Relaxed structures from a DFT study of N at the asymmetric 52.2° grain boundary (3 -4 0)/(2 -11 10) (Σ75) in fcc Rh

They can include metastable forms and reference structures, such as a clean host or a free molecule. Learned potentials proposed many of the starting structures, and made any amorphous part.

A form of the boundary (N8Rh234), relaxed in r2SCAN:
242
Lattice="9.6897 0 0.0009 2.2361 11.1804 -0.0055 4.7934 2.512 30.6419" pbc="T T T"
Rh 3.546 0.264 0.206
Rh 4.29 3.979 0.205
Rh 5.024 7.713 0.199
Rh 0.935 0.787 0.579
Rh 1.674 4.506 0.575
Rh 2.419 8.237 0.552
Rh 8.012 1.303 0.939
Rh 8.759 5.039 0.947
Rh 9.502 8.754 0.929
Rh 5.409 1.828 1.329
Rh 6.15 5.554 1.326
Rh 6.887 9.277 1.331
Rh 2.8 2.355 1.721
Rh 3.529 6.064 1.69
Rh 4.282 9.808 1.71
Rh 9.872 2.873 2.109
Rh 10.618 6.587 2.097
Rh 11.365 10.326 2.075
Rh 8.748 10.833 2.434
Rh 7.261 3.402 2.46
Rh 8.007 7.125 2.461
Rh 5.379 7.632 2.848
Rh 4.666 3.921 2.867
Rh 6.145 11.38 2.862
Rh 1.306 0.735 3.239
Rh 2.048 4.421 3.246
Rh 2.792 8.16 3.209
Rh 8.367 1.214 3.579
Rh 9.131 4.961 3.628
Rh 9.862 8.677 3.579
Rh 5.77 1.736 3.966
Rh 6.537 5.522 3.982
Rh 7.231 9.185 3.991
Rh 4.661 9.773 4.332
Rh 3.186 2.3 4.425
Rh 3.903 5.981 4.38
Rh 10.995 6.513 4.728
Rh 11.748 10.224 4.731
Rh 10.262 2.783 4.809
Rh 7.712 3.316 5.117
Rh 8.391 7.044 5.132
Rh 9.078 10.738 5.052
Rh 5.743 7.56 5.519
Rh 6.525 11.329 5.537
Rh 5.042 3.867 5.551
Rh 3.17 8.13 5.805
Rh 1.712 0.667 5.908
Rh 2.428 4.34 5.943
Rh 8.725 1.033 6.168
Rh 10.291 8.6 6.208
Rh 9.519 4.856 6.455
Rh 6.181 1.636 6.745
N 6.714 3.575 6.746
Rh 7.562 9.104 6.676
Rh 6.884 5.56 6.772
Rh 5.052 9.679 6.93
Rh 4.277 5.898 7.09
Rh 3.624 2.411 7.276
Rh 11.386 6.514 7.408
Rh 10.292 2.498 7.486
Rh 9.484 10.505 7.595
Rh 12.296 10.49 7.716
Rh 8.757 7.079 7.771
Rh 6.772 11.256 8.178
N 10.225 5.262 8.284
Rh 3.61 8.05 8.345
Rh 7.864 3.663 8.386
Rh 6.303 7.602 8.676
Rh 8.345 1.161 8.75
N 4.551 3.174 8.838
Rh 11.728 4.209 8.823
Rh 10.786 8.651 8.848
N 4.688 6.499 8.97
Rh 2.211 1.461 9.209
Rh 5.598 4.786 9.306
Rh 4.785 10.075 9.438
Rh 5.962 2.052 9.546
Rh 9.223 5.398 9.942
Rh 8.549 10.65 9.927
Rh 8.726 8.063 10.083
Rh 9.758 2.735 10.174
Rh 12.255 11.192 10.333
Rh 3.377 6.017 10.44
Rh 3.708 3.198 10.605
Rh 12.627 8.639 10.678
Rh 6.334 11.707 10.844
Rh 6.615 9.085 11.002
Rh 7.434 3.785 11.134
Rh 7.01 6.441 11.077
Rh 7.836 1.136 11.338
Rh 10.773 7.004 11.527
Rh 10.388 9.633 11.48
Rh 11.214 4.39 11.636
Rh 11.557 1.677 11.838
Rh 4.808 7.549 12.141
Rh 4.454 10.212 12.06
Rh 5.178 4.886 12.174
Rh 5.59 2.223 12.321
Rh 8.197 10.74 12.518
Rh 8.914 5.427 12.635
Rh 8.526 8.083 12.664
Rh 9.296 2.78 12.808
Rh 11.896 11.288 13.006
Rh 12.634 5.986 13.192
Rh 12.269 8.635 13.211
Rh 3.314 3.322 13.313
Rh 5.949 11.851 13.507
Rh 6.678 6.523 13.744
Rh 6.315 9.187 13.674
Rh 7.051 3.875 13.812
Rh 7.428 1.207 13.989
Rh 10.4 7.063 14.242
Rh 10.029 9.72 14.166
Rh 10.772 4.419 14.314
Rh 11.148 1.757 14.488
Rh 13.766 10.286 14.666
Rh 4.814 4.955 14.811
Rh 4.452 7.619 14.796
Rh 5.199 2.313 14.979
Rh 7.806 10.831 15.176
Rh 8.554 5.507 15.345
Rh 8.168 8.17 15.298
Rh 8.916 2.846 15.467
Rh 11.523 11.364 15.663
Rh 12.271 6.058 15.847
Rh 11.908 8.722 15.832
Rh 2.957 3.391 15.977
Rh 5.574 11.919 16.155
Rh 5.95 9.258 16.329
Rh 6.322 6.614 16.401
Rh 6.693 3.957 16.477
Rh 9.294 12.47 16.654
Rh 9.671 9.802 16.831
Rh 10.044 7.154 16.899
Rh 10.407 4.49 16.969
Rh 10.773 1.825 17.136
Rh 13.408 10.355 17.33
Rh 4.453 5.042 17.432
Rh 4.088 7.69 17.45
Rh 4.826 2.389 17.637
Rh 7.426 10.897 17.835
Rh 8.196 5.594 17.979
Rh 7.808 8.25 18.008
Rh 8.525 2.937 18.125
Rh 11.132 11.454 18.321
Rh 11.914 6.128 18.502
Rh 11.544 8.79 18.469
Rh 12.268 3.465 18.583
Rh 5.165 11.999 18.804
Rh 5.508 9.287 19.007
Rh 5.949 6.673 19.116
Rh 6.334 4.044 19.163
Rh 8.886 12.541 19.304
Rh 9.288 9.892 19.509
Rh 10.107 4.592 19.64
Rh 9.712 7.236 19.566
Rh 10.388 1.969 19.798
Rh 4.096 5.038 19.965
Rh 13.014 10.479 20.037
Rh 13.345 7.659 20.203
Rh 4.467 2.485 20.31
Rh 6.964 10.942 20.469
Rh 7.996 5.614 20.56
Rh 8.173 3.027 20.715
Rh 7.499 8.279 20.7
Rh 10.761 11.625 21.097
Rh 11.937 3.602 21.205
Rh 11.124 8.891 21.336
Rh 14.511 12.216 21.433
N 12.034 7.178 21.673
Rh 5.936 5.026 21.794
Rh 4.995 9.468 21.82
N 12.171 10.503 21.805
Rh 8.377 12.516 21.892
Rh 10.419 6.075 21.967
Rh 13.112 5.627 22.298
Rh 8.859 10.014 22.257
N 6.497 8.415 22.359
Rh 9.95 2.421 22.465
Rh 4.426 3.187 22.927
Rh 7.965 6.598 22.871
Rh 7.238 3.171 23.048
Rh 5.336 7.163 23.235
Rh 6.43 11.179 23.157
Rh 13.098 11.266 23.367
Rh 12.445 7.779 23.553
Rh 11.67 3.998 23.713
Rh 9.838 8.117 23.871
N 10.008 10.102 23.897
Rh 10.541 12.041 23.898
Rh 9.16 4.573 23.967
Rh 7.204 8.821 24.188
Rh 6.431 5.077 24.435
Rh 7.997 12.643 24.475
Rh 14.294 9.337 24.7
Rh 15.01 13.01 24.735
Rh 13.553 5.547 24.837
Rh 10.197 2.348 25.106
Rh 10.979 6.117 25.124
Rh 11.68 9.809 25.092
Rh 8.331 6.633 25.511
Rh 9.01 10.361 25.526
Rh 7.644 2.939 25.591
Rh 6.46 10.894 25.834
Rh 4.974 3.452 25.912
Rh 5.727 7.164 25.915
Rh 13.536 11.376 26.218
Rh 12.061 3.904 26.311
Rh 12.819 7.696 26.263
Rh 9.491 4.492 26.652
Rh 10.185 8.155 26.661
Rh 10.952 11.941 26.677
Rh 7.591 8.716 27.015
Rh 6.86 5 27.064
Rh 8.355 12.462 27.063
Rh 13.93 5.517 27.434
Rh 14.674 9.256 27.397
Rh 15.416 12.942 27.403
Rh 10.577 2.297 27.781
Rh 11.343 6.044 27.795
Rh 12.056 9.756 27.776
Rh 7.974 2.844 28.209
Rh 8.715 6.552 28.182
Rh 9.461 10.275 28.182
Rh 6.104 7.09 28.546
Rh 6.85 10.804 28.534
Rh 5.357 3.351 28.568
Rh 12.44 3.869 28.933
Rh 13.922 11.322 28.921
Rh 13.193 7.613 28.953
Rh 9.836 4.4 29.312
Rh 10.572 8.122 29.317
Rh 11.313 11.848 29.314
Rh 7.22 4.923 29.714
Rh 7.963 8.638 29.695
Rh 8.71 12.374 29.703
Rh 14.303 5.439 30.091
Rh 15.048 9.171 30.068
Rh 15.787 12.89 30.063
Rh 11.698 5.964 30.444
Rh 12.432 9.698 30.438
Rh 13.176 13.413 30.437

A form of the boundary (N8Rh234), relaxed in r2SCAN:
242
Lattice="9.6897 0 0.0106 2.2361 11.1804 -0.0039 4.8373 2.5158 30.7767" pbc="T T T"
Rh 3.548 0.261 0.203
Rh 4.29 3.987 0.212
Rh 5.025 7.711 0.197
Rh 0.936 0.785 0.571
Rh 1.678 4.505 0.569
Rh 2.422 8.24 0.567
Rh 8.013 1.304 0.946
Rh 9.503 8.757 0.932
Rh 8.761 5.031 0.962
Rh 5.411 1.828 1.333
Rh 6.154 5.555 1.328
Rh 6.893 9.279 1.326
Rh 2.802 2.348 1.715
Rh 3.531 6.074 1.707
Rh 4.282 9.808 1.709
Rh 9.873 2.866 2.092
Rh 10.621 6.595 2.079
Rh 11.364 10.328 2.091
Rh 8.753 10.847 2.441
Rh 7.264 3.396 2.459
Rh 8.009 7.12 2.455
Rh 5.388 7.637 2.834
Rh 4.66 3.918 2.859
Rh 6.148 11.378 2.86
Rh 1.303 0.719 3.229
Rh 2.042 4.424 3.23
Rh 2.789 8.168 3.223
Rh 8.378 1.229 3.599
Rh 9.124 4.952 3.61
Rh 9.867 8.681 3.588
Rh 5.785 1.756 4.003
Rh 6.524 5.493 3.999
Rh 7.244 9.196 3.967
Rh 3.177 2.283 4.4
Rh 3.896 5.976 4.39
Rh 4.643 9.755 4.354
Rh 11.003 6.507 4.741
Rh 10.226 2.78 4.763
Rh 11.744 10.25 4.786
Rh 8.398 7.055 5.116
Rh 9.101 10.754 5.062
Rh 7.631 3.316 5.156
Rh 5.044 3.829 5.502
Rh 5.747 7.574 5.463
Rh 6.533 11.305 5.532
Rh 1.708 0.659 5.894
Rh 2.404 4.323 5.893
Rh 3.164 8.115 5.858
Rh 10.293 8.582 6.214
Rh 8.744 1.132 6.258
Rh 9.492 4.89 6.289
Rh 7.606 9.104 6.639
Rh 6.173 1.67 6.688
Rh 6.943 5.472 6.668
Rh 5.066 9.648 6.95
Rh 3.649 2.259 7.135
Rh 4.324 5.923 7.066
Rh 10.508 2.667 7.393
Rh 11.383 6.48 7.45
Rh 9.509 10.53 7.577
Rh 8.814 7.032 7.756
Rh 12.381 10.571 7.803
Rh 7.924 3.414 7.879
N 5.93 6.201 8.14
Rh 6.843 11.207 8.182
Rh 3.654 8.013 8.408
Rh 2.545 4.184 8.621
Rh 6.434 7.923 8.724
N 4.398 3.2 8.839
Rh 10.822 8.706 8.809
Rh 8.336 1.093 8.889
Rh 2.275 1.357 9.177
N 11.428 5.789 9.265
Rh 5.494 4.798 9.352
Rh 5.958 2.089 9.484
Rh 4.852 10.014 9.506
N 8.535 3.963 9.578
Rh 9.611 5.525 9.929
Rh 8.628 10.672 9.96
Rh 9.991 2.791 10.085
Rh 8.821 8.037 10.128
Rh 12.308 11.191 10.4
Rh 3.263 6.033 10.502
Rh 3.75 3.133 10.717
Rh 12.639 8.622 10.706
Rh 6.389 11.701 10.882
Rh 7.422 3.832 11.131
Rh 7.001 6.487 11.093
Rh 6.706 9.107 11.096
Rh 7.855 1.138 11.419
Rh 10.426 9.647 11.542
Rh 10.8 7.051 11.742
Rh 11.242 4.352 11.822
Rh 11.581 1.65 11.892
Rh 4.503 10.207 12.113
Rh 5.185 4.894 12.195
Rh 4.831 7.54 12.166
Rh 5.621 2.237 12.377
Rh 8.226 10.748 12.577
Rh 8.935 5.44 12.735
Rh 8.556 8.085 12.731
Rh 9.331 2.789 12.85
Rh 11.931 11.296 13.063
Rh 12.68 5.989 13.288
Rh 12.322 8.646 13.267
Rh 3.363 3.303 13.4
Rh 5.989 11.844 13.57
Rh 6.36 9.19 13.744
Rh 6.702 6.511 13.767
Rh 7.093 3.862 13.877
Rh 7.462 1.214 14.051
Rh 10.066 9.73 14.221
Rh 10.809 4.419 14.404
Rh 10.442 7.079 14.356
Rh 11.186 1.756 14.548
Rh 13.804 10.292 14.724
Rh 4.485 7.622 14.84
Rh 4.86 4.949 14.876
Rh 5.241 2.312 15.046
Rh 7.843 10.833 15.245
Rh 8.585 5.508 15.403
Rh 8.212 8.171 15.37
Rh 8.953 2.846 15.527
Rh 11.556 11.367 15.726
Rh 12.312 6.056 15.933
Rh 11.937 8.73 15.896
Rh 2.993 3.387 16.048
Rh 5.611 11.922 16.225
Rh 6.354 6.6 16.417
Rh 5.988 9.26 16.369
Rh 6.731 3.949 16.552
Rh 9.335 12.465 16.722
Rh 9.703 9.816 16.896
Rh 10.437 4.489 17.028
Rh 10.095 7.168 17.006
Rh 10.807 1.835 17.203
Rh 13.434 10.376 17.373
Rh 4.475 5.033 17.506
Rh 4.117 7.69 17.485
Rh 4.866 2.383 17.71
Rh 7.466 10.89 17.922
Rh 8.24 5.594 18.042
Rh 7.862 8.239 18.038
Rh 8.57 2.931 18.196
Rh 11.176 11.442 18.395
Rh 11.966 6.139 18.606
Rh 11.612 8.785 18.578
Rh 12.294 3.472 18.66
Rh 5.216 12.029 18.881
Rh 5.996 6.628 19.031
Rh 5.555 9.327 18.951
Rh 6.37 4.032 19.231
Rh 8.942 12.541 19.353
Rh 9.374 9.847 19.642
Rh 10.091 4.572 19.676
Rh 9.796 7.192 19.68
Rh 10.407 1.978 19.891
Rh 4.158 5.056 20.067
Rh 13.047 10.546 20.056
Rh 13.533 7.646 20.27
Rh 4.488 2.487 20.373
Rh 7.976 5.642 20.645
Rh 6.806 10.888 20.688
Rh 8.169 3.007 20.813
Rh 7.185 8.154 20.844
N 8.262 9.716 21.195
Rh 11.944 3.665 21.267
Rh 10.838 11.59 21.289
Rh 11.302 8.881 21.421
N 5.369 7.889 21.508
Rh 14.522 12.321 21.596
N 12.398 10.479 21.934
Rh 8.461 12.586 21.884
Rh 5.975 4.973 21.964
Rh 10.362 5.756 22.049
Rh 14.252 9.495 22.152
Rh 13.143 5.666 22.364
Rh 9.954 2.472 22.591
N 10.867 7.478 22.633
Rh 8.872 10.265 22.893
Rh 4.416 3.108 22.97
Rh 7.983 6.646 23.017
Rh 7.287 3.149 23.195
Rh 5.414 7.199 23.323
Rh 6.289 11.012 23.38
Rh 13.147 11.42 23.638
Rh 12.473 7.756 23.706
Rh 11.731 4.031 23.823
Rh 9.191 4.575 24.134
Rh 9.854 8.207 24.105
Rh 10.623 12.008 24.085
Rh 7.305 8.789 24.484
Rh 8.053 12.546 24.515
Rh 6.503 5.097 24.559
Rh 13.632 5.564 24.915
Rh 14.392 9.355 24.88
Rh 15.089 13.02 24.879
Rh 10.264 2.374 25.241
Rh 11.05 6.105 25.309
Rh 11.753 9.85 25.271
Rh 9.166 10.363 25.617
Rh 7.696 2.925 25.711
Rh 8.399 6.624 25.657
Rh 5.053 3.429 25.987
Rh 5.794 7.172 26.032
Rh 6.57 10.899 26.01
Rh 12.153 3.924 26.419
Rh 12.9 7.703 26.383
Rh 13.62 11.395 26.372
Rh 9.552 4.483 26.806
Rh 10.272 8.186 26.774
Rh 11.012 11.923 26.77
Rh 6.93 4.998 27.185
Rh 7.673 8.727 27.163
Rh 8.419 12.45 27.174
Rh 14.008 5.51 27.55
Rh 14.754 9.255 27.543
Rh 15.493 12.959 27.544
Rh 10.649 2.301 27.913
Rh 11.409 6.042 27.939
Rh 12.136 9.76 27.914
Rh 8.044 2.832 28.331
Rh 8.788 6.558 28.318
Rh 9.533 10.283 28.314
Rh 5.433 3.351 28.682
Rh 6.176 7.084 28.694
Rh 6.924 10.813 28.681
Rh 12.515 3.871 29.064
Rh 13.266 7.604 29.066
Rh 13.995 11.331 29.058
Rh 9.904 4.4 29.446
Rh 10.643 8.124 29.445
Rh 11.386 11.851 29.44
Rh 7.293 4.921 29.841
Rh 8.036 8.648 29.811
Rh 8.784 12.375 29.827
Rh 14.375 5.439 30.205
Rh 15.119 9.173 30.204
Rh 15.861 12.894 30.202
Rh 11.771 5.967 30.575
Rh 12.507 9.692 30.561
Rh 13.249 13.418 30.57

A form of the boundary (N8Rh234), relaxed in r2SCAN:
242
Lattice="9.6897 0 -0.001 2.2361 11.1804 -0.0019 4.8286 2.5226 30.6548" pbc="T T T"
Rh 3.545 0.263 0.205
Rh 4.289 3.982 0.202
Rh 5.024 7.713 0.201
Rh 0.935 0.785 0.581
Rh 1.679 4.507 0.582
Rh 2.419 8.235 0.554
Rh 8.012 1.302 0.937
Rh 9.501 8.755 0.925
Rh 8.763 5.039 0.96
Rh 5.411 1.829 1.324
Rh 6.149 5.557 1.326
Rh 6.887 9.279 1.333
Rh 2.8 2.352 1.723
Rh 3.531 6.066 1.692
Rh 4.285 9.809 1.713
Rh 9.873 2.867 2.106
Rh 10.622 6.594 2.09
Rh 11.367 10.325 2.074
Rh 8.748 10.831 2.438
Rh 7.259 3.4 2.452
Rh 8.006 7.132 2.462
Rh 5.379 7.635 2.849
Rh 4.664 3.921 2.865
Rh 6.143 11.381 2.859
Rh 1.311 0.727 3.246
Rh 2.05 4.421 3.241
Rh 2.791 8.161 3.209
Rh 8.37 1.211 3.576
Rh 9.127 4.964 3.609
Rh 9.863 8.681 3.579
Rh 5.768 1.733 3.963
Rh 6.53 5.521 3.978
Rh 7.231 9.192 3.996
Rh 3.19 2.299 4.429
Rh 3.902 5.976 4.387
Rh 4.647 9.757 4.35
Rh 10.988 6.51 4.725
Rh 11.747 10.229 4.737
Rh 10.261 2.78 4.797
Rh 7.708 3.304 5.099
Rh 8.386 7.045 5.131
Rh 9.086 10.745 5.058
Rh 5.048 3.865 5.537
Rh 5.745 7.558 5.525
Rh 6.526 11.325 5.533
Rh 3.161 8.118 5.821
Rh 1.717 0.687 5.942
Rh 2.389 4.343 5.965
Rh 8.744 1.044 6.175
Rh 10.279 8.596 6.211
Rh 9.519 4.89 6.336
Rh 6.193 1.646 6.748
N 6.745 3.576 6.745
Rh 7.579 9.103 6.684
Rh 6.908 5.558 6.761
Rh 5.062 9.679 6.932
Rh 4.275 5.864 7.092
Rh 3.641 2.452 7.282
Rh 11.369 6.492 7.331
Rh 10.298 2.614 7.468
Rh 9.502 10.514 7.604
Rh 12.284 10.466 7.711
Rh 8.829 6.999 7.754
Rh 6.765 11.277 8.169
Rh 7.95 3.715 8.355
Rh 3.621 8.033 8.352
Rh 8.374 1.19 8.733
Rh 6.354 7.618 8.666
N 4.598 3.185 8.821
Rh 11.634 4.356 8.789
Rh 10.8 8.609 8.818
N 4.755 6.508 8.923
Rh 2.207 1.464 9.168
Rh 5.647 4.794 9.286
Rh 4.786 10.091 9.431
Rh 5.999 2.069 9.528
Rh 9.219 5.431 9.856
Rh 8.551 10.677 9.922
Rh 8.701 8.09 10.021
Rh 9.774 2.755 10.154
N 11.138 5.561 10.254
Rh 12.264 11.217 10.336
Rh 3.451 6.052 10.406
Rh 3.728 3.205 10.558
Rh 12.64 8.684 10.668
Rh 6.336 11.73 10.83
Rh 6.623 9.107 10.994
Rh 7.461 3.803 11.128
Rh 7.039 6.465 11.084
Rh 7.845 1.147 11.331
Rh 10.386 9.664 11.46
Rh 10.775 7.056 11.553
Rh 11.218 4.323 11.734
Rh 11.574 1.686 11.831
Rh 4.816 7.564 12.136
Rh 4.473 10.235 12.062
Rh 5.195 4.896 12.173
Rh 5.592 2.247 12.301
Rh 8.2 10.758 12.513
Rh 8.897 5.438 12.695
Rh 8.547 8.094 12.653
Rh 9.298 2.786 12.816
Rh 11.909 11.303 13.006
Rh 12.274 8.643 13.198
Rh 3.359 3.324 13.337
Rh 12.679 5.997 13.256
Rh 5.969 11.862 13.51
Rh 6.688 6.536 13.74
Rh 6.338 9.206 13.664
Rh 7.061 3.874 13.821
Rh 7.44 1.218 13.989
Rh 10.039 9.737 14.162
Rh 10.418 7.073 14.258
Rh 10.79 4.43 14.35
Rh 11.165 1.767 14.488
Rh 13.775 10.3 14.664
Rh 4.842 4.959 14.831
Rh 4.47 7.635 14.782
Rh 5.216 2.318 14.991
Rh 7.822 10.846 15.179
Rh 8.183 8.183 15.3
Rh 8.568 5.515 15.355
Rh 8.929 2.852 15.477
Rh 11.535 11.38 15.665
Rh 11.909 8.739 15.825
Rh 12.282 6.063 15.874
Rh 2.976 3.398 15.992
Rh 5.586 11.932 16.167
Rh 5.961 9.268 16.305
Rh 6.333 6.625 16.398
Rh 6.712 3.961 16.494
Rh 9.311 12.48 16.667
Rh 9.69 9.825 16.835
Rh 10.064 7.162 16.916
Rh 10.413 4.493 16.992
Rh 10.782 1.836 17.146
Rh 13.392 10.374 17.319
Rh 4.072 7.701 17.399
Rh 4.478 5.055 17.458
Rh 4.842 2.395 17.649
Rh 7.453 10.912 17.84
Rh 8.204 5.604 18.002
Rh 7.854 8.26 17.961
Rh 8.551 2.94 18.143
Rh 11.159 11.451 18.354
Rh 11.935 6.134 18.52
Rh 11.556 8.802 18.483
Rh 12.278 3.463 18.594
Rh 5.177 12.012 18.825
Rh 5.533 9.376 18.922
Rh 5.976 6.643 19.103
Rh 6.365 4.034 19.195
Rh 8.906 12.551 19.324
Rh 9.29 9.895 19.527
Rh 9.712 7.233 19.572
Rh 10.128 4.591 19.661
Rh 10.415 1.969 19.825
Rh 4.111 5.014 19.987
Rh 13.023 10.493 20.097
Rh 13.3 7.646 20.249
Rh 4.487 2.481 20.32
N 5.614 8.137 20.402
Rh 6.977 10.943 20.502
Rh 8.05 5.609 20.635
Rh 8.2 3.021 20.734
Rh 7.532 8.268 20.8
Rh 10.753 11.629 21.128
Rh 11.965 3.608 21.225
Rh 11.104 8.904 21.369
Rh 14.544 12.234 21.488
N 11.996 7.191 21.733
Rh 5.951 5.089 21.838
N 12.153 10.513 21.835
Rh 5.117 9.343 21.866
Rh 8.377 12.508 21.923
Rh 10.397 6.08 21.99
Rh 13.13 5.666 22.304
Rh 8.801 9.983 22.301
Rh 9.986 2.421 22.486
Rh 4.467 3.232 22.944
Rh 7.922 6.699 22.901
Rh 7.249 3.185 23.052
Rh 6.453 11.084 23.187
Rh 5.383 7.207 23.325
Rh 13.11 11.246 23.374
Rh 12.476 7.835 23.564
Rh 11.69 4.019 23.724
Rh 9.843 8.14 23.895
N 10.006 10.122 23.911
Rh 10.558 12.052 23.907
Rh 9.172 4.595 23.972
Rh 7.233 8.809 24.319
Rh 6.472 5.102 24.445
Rh 8.007 12.654 24.48
Rh 14.362 9.355 24.691
Rh 15.034 13.011 24.713
Rh 13.591 5.58 24.835
Rh 10.225 2.373 25.122
Rh 11.006 6.14 25.131
Rh 11.703 9.834 25.119
Rh 8.365 6.653 25.525
Rh 7.666 2.953 25.598
Rh 9.043 10.394 25.557
Rh 5.004 3.469 25.919
Rh 5.764 7.188 25.93
Rh 6.491 10.918 25.859
Rh 13.561 11.399 26.227
Rh 12.105 3.941 26.305
Rh 12.849 7.722 26.268
Rh 9.52 4.506 26.66
Rh 10.221 8.177 26.678
Rh 10.983 11.965 26.693
Rh 7.624 8.734 27.046
Rh 6.888 5.017 27.076
Rh 8.382 12.487 27.08
Rh 13.96 5.537 27.447
Rh 14.702 9.278 27.415
Rh 15.44 12.972 27.409
Rh 10.608 2.318 27.797
Rh 11.372 6.063 27.806
Rh 12.087 9.778 27.79
Rh 8.003 2.867 28.218
Rh 8.745 6.566 28.194
Rh 9.492 10.298 28.203
Rh 6.878 10.831 28.55
Rh 5.384 3.373 28.582
Rh 6.129 7.104 28.566
Rh 12.466 3.89 28.943
Rh 13.951 11.347 28.932
Rh 13.22 7.633 28.963
Rh 9.864 4.42 29.322
Rh 10.603 8.141 29.33
Rh 11.34 11.869 29.331
Rh 7.25 4.943 29.73
Rh 7.988 8.659 29.695
Rh 8.739 12.396 29.719
Rh 14.332 5.464 30.102
Rh 15.073 9.191 30.074
Rh 15.816 12.913 30.074
Rh 11.727 5.985 30.455
Rh 12.462 9.717 30.453
Rh 13.206 13.435 30.451
